Relaxed structures: Cs2CaCd2O4

In Cs2CaCd2O4, one O atom in 12 (6-fold site) was replaced by S, As or Se. All runs used one cell of 27 atoms, in which the atoms and the lattice relaxed.

S substituting for O (6-fold site) in Cs2CaCd2O4 (C2/m), 1 in 12, relaxed in HSE06:
27
Lattice="-7.1084 5.7474 0.1919 7.1084 5.7474 -0.1919 -0.6849 -5.7474 -7.0952" pbc="T T T"
Ca -0.648 1.916 -7.078
S 4.658 1.916 -6.544
O -2.004 0.051 -6.372
O -2.004 3.78 -6.372
Cs -4.626 1.916 -5.513
Cs 2.361 -0.072 -5.421
Cs 2.361 3.903 -5.421
O 0.246 -1.941 -4.755
O 0.246 5.772 -4.755
O 0.209 1.916 -4.707
Cd 6.118 1.916 -4.643
Cd -1.101 -0.001 -4.502
Cd -1.101 3.832 -4.502
Cd 0.424 5.744 -2.585
Cd 0.335 1.916 -2.524
O -0.895 -0.047 -2.356
Cd -6.684 3.835 -2.393
O -0.895 3.879 -2.356
O -0.822 7.663 -2.274
Cs -3.512 1.916 -1.829
Cs 4.026 3.879 -1.676
Cs -3.082 5.7 -1.485
O 1.496 5.737 -0.783
O 1.496 9.59 -0.783
O 1.4 1.916 -0.723
Ca 0.1 3.955 -0.039
Ca 0.1 11.372 -0.039

S substituting for O (6-fold site) in Cs2CaCd2O4 (C2/m), 1 in 12, relaxed in PBEsol:
27
Lattice="-6.9802 5.6896 0.1542 6.9802 5.6896 -0.1542 -0.7075 -5.6896 -6.9998" pbc="T T T"
Ca -0.661 1.897 -6.976
S 4.531 1.897 -6.464
O -2.041 0.045 -6.294
O -2.041 3.748 -6.294
Cs -4.55 1.897 -5.44
Cs 2.308 -0.087 -5.315
Cs 2.308 3.88 -5.315
O 0.206 -1.927 -4.71
O 0.186 1.897 -4.669
O 0.206 5.72 -4.71
Cd 5.915 1.897 -4.531
Cd -1.152 -0.004 -4.426
Cd -1.152 3.797 -4.426
Cd 0.447 5.694 -2.561
Cd 0.378 1.897 -2.51
Cd -6.533 3.789 -2.407
O -0.89 -0.042 -2.299
O -0.89 3.835 -2.299
O -0.84 7.586 -2.219
Cs -3.416 1.897 -1.868
Cs 3.92 3.834 -1.646
Cs -3.06 5.648 -1.492
O 1.492 5.69 -0.75
O 1.492 9.482 -0.75
O 1.417 1.897 -0.704
Ca 0.099 3.912 -0.038
Ca 0.099 11.261 -0.038

S substituting for O (6-fold site) in Cs2CaCd2O4 (C2/m), 1 in 12, relaxed in r2SCAN:
27
Lattice="-7.0706 5.7307 0.1566 7.0706 5.7307 -0.1566 -0.7156 -5.7307 -7.0604" pbc="T T T"
Ca -0.67 1.91 -7.037
S 4.605 1.91 -6.505
O -2.049 0.047 -6.34
O -2.049 3.773 -6.34
Cs -4.601 1.91 -5.491
Cs 2.337 -0.087 -5.357
Cs 2.337 3.908 -5.357
O 0.197 -1.937 -4.744
O 0.17 1.91 -4.703
O 0.197 5.758 -4.744
Cd 6.019 1.91 -4.572
Cd -1.15 -0.004 -4.465
Cd -1.15 3.825 -4.465
Cd 0.437 5.734 -2.581
Cd 0.365 1.91 -2.53
Cd -6.634 3.818 -2.425
O -0.884 -0.043 -2.326
O -0.884 3.863 -2.326
O -0.83 7.641 -2.246
Cs -3.472 1.91 -1.879
Cs 3.969 3.863 -1.666
Cs -3.102 5.688 -1.509
O 1.494 5.729 -0.766
O 1.494 9.553 -0.766
O 1.423 1.91 -0.723
Ca 0.099 3.943 -0.038
Ca 0.1 11.339 -0.038

S substituting for O (6-fold site) in Cs2CaCd2O4 (C2/m), 1 in 12, relaxed in r2SCAN+D3(BJ):
27
Lattice="-7.0027 5.6952 0.1472 7.0027 5.6952 -0.1472 -0.7176 -5.6952 -7.0306" pbc="T T T"
Ca -0.667 1.898 -7.005
S 4.547 1.898 -6.489
O -2.059 0.046 -6.313
O -2.059 3.751 -6.313
Cs -4.536 1.898 -5.467
Cs 2.328 -0.097 -5.317
Cs 2.328 3.894 -5.317
O 0.187 -1.926 -4.727
O 0.168 1.898 -4.689
O 0.187 5.723 -4.727
Cd 5.933 1.898 -4.543
Cd -1.158 -0.005 -4.443
Cd -1.158 3.801 -4.443
Cd 0.437 5.7 -2.571
Cd 0.376 1.898 -2.523
Cd -6.566 3.792 -2.424
O -0.882 -0.039 -2.311
O -0.882 3.836 -2.311
O -0.836 7.594 -2.234
Cs -3.436 1.898 -1.893
Cs 3.902 3.838 -1.662
Cs -3.1 5.654 -1.515
O 1.491 5.698 -0.757
O 1.491 9.489 -0.757
O 1.432 1.898 -0.721
Ca 0.101 3.918 -0.036
Ca 0.101 11.269 -0.036

As substituting for O (6-fold site) in Cs2CaCd2O4 (C2/m), 1 in 12, spin-polarized, relaxed in HSE06:
27
Lattice="-7.4224 5.8138 0.1862 7.4224 5.8138 -0.1862 -0.7236 -5.8138 -7.046" pbc="T T T"
Ca -0.66 1.938 -7.026
As 4.785 1.938 -6.594
O -1.953 0.089 -6.349
O -1.953 3.787 -6.349
Cs -5.064 1.938 -5.557
Cs 2.334 -0.024 -5.308
Cs 2.334 3.9 -5.308
O 0.287 -1.971 -4.762
O 0.287 5.846 -4.762
O 0.201 1.938 -4.641
Cd 6.363 1.938 -4.629
Cd -1.125 -0.007 -4.461
Cd -1.125 3.883 -4.461
Cd 0.46 5.833 -2.598
Cd 0.207 1.938 -2.455
Cd -6.962 3.856 -2.412
O -0.863 -0.115 -2.347
O -0.863 3.991 -2.347
O -0.767 7.752 -2.272
Cs -3.964 1.938 -1.887
Cs 4.431 4.019 -1.599
Cs -2.991 5.67 -1.413
O 1.575 5.827 -0.806
O 1.575 9.677 -0.806
O 1.146 1.938 -0.583
Ca 0.16 4.089 -0.026
Ca 0.16 11.415 -0.026

As substituting for O (6-fold site) in Cs2CaCd2O4 (C2/m), 1 in 12, spin-polarized, relaxed in PBEsol:
27
Lattice="-7.0808 5.7631 0.1164 7.0808 5.7631 -0.1164 -0.7553 -5.7631 -6.9911" pbc="T T T"
Ca -0.694 1.921 -6.963
As -2.531 -3.842 -6.443
O -2.04 0.089 -6.286
O -2.04 3.753 -6.286
Cs -4.73 1.921 -5.517
Cs 2.273 -0.054 -5.23
Cs 2.273 3.896 -5.23
O 0.228 -1.942 -4.728
O 0.228 5.784 -4.728
O 0.156 1.921 -4.621
Cd 5.961 1.921 -4.506
Cd -1.17 -0.008 -4.414
Cd -1.17 3.85 -4.414
Cd 0.447 5.788 -2.581
Cd -6.634 3.817 -2.464
Cd 0.234 1.921 -2.442
O -0.882 -0.101 -2.304
O -0.882 3.943 -2.304
O -0.807 7.684 -2.23
Cs -3.656 1.921 -1.985
Cs 4.074 3.95 -1.577
Cs -3.007 5.655 -1.461
O 1.531 5.794 -0.774
O 1.531 9.575 -0.774
O 1.194 1.921 -0.582
Ca 0.148 4.068 -0.019
Ca 0.148 11.3 -0.019

As substituting for O (6-fold site) in Cs2CaCd2O4 (C2/m), 1 in 12, spin-polarized, relaxed in r2SCAN:
27
Lattice="-7.1816 5.7975 0.129 7.1816 5.7975 -0.129 -0.7546 -5.7975 -7.0525" pbc="T T T"
Ca -0.691 1.932 -7.024
As 4.614 1.932 -6.589
O -2.038 0.092 -6.335
O -2.038 3.773 -6.335
Cs -4.783 1.932 -5.568
Cs 2.302 -0.066 -5.272
Cs 2.302 3.931 -5.272
O 0.219 -1.957 -4.759
O 0.219 5.822 -4.759
O 0.151 1.932 -4.661
Cd 6.078 1.932 -4.555
Cd -1.165 -0.008 -4.454
Cd -1.165 3.873 -4.454
Cd 0.441 5.819 -2.598
Cd 0.247 1.932 -2.473
Cd -6.741 3.843 -2.469
O -0.872 -0.094 -2.332
O -0.872 3.959 -2.332
O -0.794 7.73 -2.255
Cs -3.709 1.932 -2
Cs 4.132 3.972 -1.605
Cs -3.05 5.69 -1.476
O 1.535 5.818 -0.787
O 1.535 9.642 -0.787
O 1.223 1.932 -0.613
Ca 0.145 4.083 -0.024
Ca 0.145 11.377 -0.024

As substituting for O (6-fold site) in Cs2CaCd2O4 (C2/m), 1 in 12, spin-polarized, relaxed in r2SCAN+D3(BJ):
27
Lattice="-7.0664 5.7585 0.1155 7.0664 5.7585 -0.1155 -0.7557 -5.7585 -7.0323" pbc="T T T"
Ca -0.684 1.92 -7.001
As 4.523 1.92 -6.579
O -2.055 0.09 -6.311
O -2.055 3.749 -6.311
Cs -4.656 1.92 -5.551
Cs 2.294 -0.086 -5.236
Cs 2.294 3.925 -5.236
O 0.202 -1.943 -4.744
O 0.15 1.92 -4.655
O 0.202 5.782 -4.744
Cd 5.95 1.92 -4.528
Cd -1.17 -0.007 -4.439
Cd -1.17 3.846 -4.439
Cd 0.431 5.782 -2.588
Cd 0.271 1.92 -2.474
Cd -6.635 3.816 -2.472
O -0.875 -0.084 -2.319
O -0.875 3.923 -2.319
O -0.809 7.678 -2.245
Cs -3.616 1.92 -2.03
Cs 4.006 3.932 -1.604
Cs -3.061 5.665 -1.489
O 1.521 5.786 -0.778
O 1.521 9.57 -0.778
O 1.254 1.92 -0.624
Ca 0.143 4.056 -0.022
Ca 0.143 11.3 -0.022

Se substituting for O (6-fold site) in Cs2CaCd2O4 (C2/m), 1 in 12, relaxed in HSE06:
27
Lattice="-7.3046 5.7675 0.2073 7.3046 5.7675 -0.2073 -0.689 -5.7675 -7.0763" pbc="T T T"
Ca -0.639 1.923 -7.053
Se 4.724 1.923 -6.568
O -1.959 0.055 -6.376
O -1.959 3.79 -6.376
Cs -4.842 1.923 -5.535
Cs 2.337 -0.059 -5.347
Cs 2.337 3.904 -5.347
O 0.266 -1.968 -4.761
O 0.266 5.813 -4.761
O 0.204 1.923 -4.689
Cd 6.318 1.923 -4.645
Cd -1.118 -0.006 -4.487
Cd -1.118 3.851 -4.487
Cd 0.443 5.772 -2.586
Cd 0.3 1.923 -2.503
O -0.871 -0.077 -2.36
Cd -6.861 3.84 -2.379
O -0.871 3.922 -2.36
O -0.799 7.69 -2.257
Cs -3.796 1.923 -1.845
Cs 4.266 3.94 -1.647
Cs -3.039 5.672 -1.439
O 1.547 5.765 -0.796
O 1.547 9.615 -0.796
O 1.371 1.923 -0.701
Ca 0.147 3.986 -0.048
Ca -7.158 5.626 0.159

Se substituting for O (6-fold site) in Cs2CaCd2O4 (C2/m), 1 in 12, relaxed in PBEsol:
27
Lattice="-7.0908 5.7098 0.1564 7.0908 5.7098 -0.1564 -0.7159 -5.7098 -6.9998" pbc="T T T"
Ca -0.658 1.903 -6.969
Se 4.542 1.903 -6.511
O -2.017 0.052 -6.302
O -2.017 3.754 -6.302
Cs -4.657 1.903 -5.484
Cs 2.281 -0.089 -5.253
Cs 2.281 3.896 -5.253
O 0.215 -1.948 -4.719
O 0.18 1.903 -4.659
O 0.215 5.755 -4.719
Cd 6.033 1.903 -4.529
Cd -1.165 -0.007 -4.423
Cd -1.165 3.814 -4.423
Cd 0.446 5.722 -2.563
Cd 0.348 1.903 -2.493
Cd -6.645 3.795 -2.407
O -0.877 -0.063 -2.308
O -0.877 3.869 -2.308
O -0.832 7.613 -2.208
Cs -3.603 1.903 -1.922
Cs 4.05 3.884 -1.618
Cs -3.041 5.632 -1.461
O 1.525 5.718 -0.764
O 1.525 9.508 -0.764
O 1.416 1.903 -0.699
Ca 0.141 3.948 -0.045
Ca -6.949 5.569 0.111

Se substituting for O (6-fold site) in Cs2CaCd2O4 (C2/m), 1 in 12, relaxed in r2SCAN:
27
Lattice="-7.1827 5.7509 0.161 7.1827 5.7509 -0.161 -0.7219 -5.7509 -7.0608" pbc="T T T"
Ca -0.664 1.917 -7.03
Se 4.616 1.917 -6.547
O -2.025 0.056 -6.349
O -2.025 3.778 -6.349
Cs -4.705 1.917 -5.537
Cs 2.31 -0.092 -5.296
Cs 2.31 3.926 -5.296
O 0.206 -1.958 -4.753
O 0.206 5.792 -4.753
O 0.164 1.917 -4.695
Cd 6.142 1.917 -4.572
Cd -1.162 -0.006 -4.464
Cd -1.162 3.84 -4.464
Cd 0.438 5.76 -2.583
Cd 0.336 1.917 -2.514
Cd -6.745 3.824 -2.422
O -0.871 -0.062 -2.335
O -0.871 3.896 -2.335
O -0.818 7.668 -2.235
Cs -3.653 1.917 -1.932
Cs 4.101 3.911 -1.641
Cs -3.082 5.674 -1.48
O 1.526 5.754 -0.779
O 1.526 9.581 -0.779
O 1.421 1.917 -0.718
Ca 0.14 3.978 -0.046
Ca -7.043 5.607 0.115

Se substituting for O (6-fold site) in Cs2CaCd2O4 (C2/m), 1 in 12, relaxed in r2SCAN+D3(BJ):
27
Lattice="-7.0857 5.7146 0.1495 7.0857 5.7146 -0.1495 -0.7232 -5.7146 -7.0367" pbc="T T T"
Ca -0.657 1.905 -7.004
Se 4.538 1.905 -6.539
O -2.038 0.055 -6.324
O -2.038 3.755 -6.324
Cs -4.604 1.905 -5.518
Cs 2.305 -0.11 -5.256
Cs 2.305 3.92 -5.256
O 0.191 -1.945 -4.737
O 0.164 1.905 -4.684
O 0.191 5.754 -4.737
Cd 6.026 1.905 -4.544
Cd -1.167 -0.006 -4.446
Cd -1.167 3.815 -4.446
Cd 0.432 5.725 -2.573
Cd 0.351 1.905 -2.51
Cd -6.654 3.799 -2.423
O -0.873 -0.055 -2.322
O -0.873 3.865 -2.322
O -0.829 7.619 -2.225
Cs -3.58 1.905 -1.961
Cs 3.998 3.881 -1.639
Cs -3.088 5.643 -1.489
O 1.518 5.722 -0.77
O 1.518 9.517 -0.77
O 1.437 1.905 -0.721
Ca 0.139 3.954 -0.043
Ca -6.946 5.571 0.107
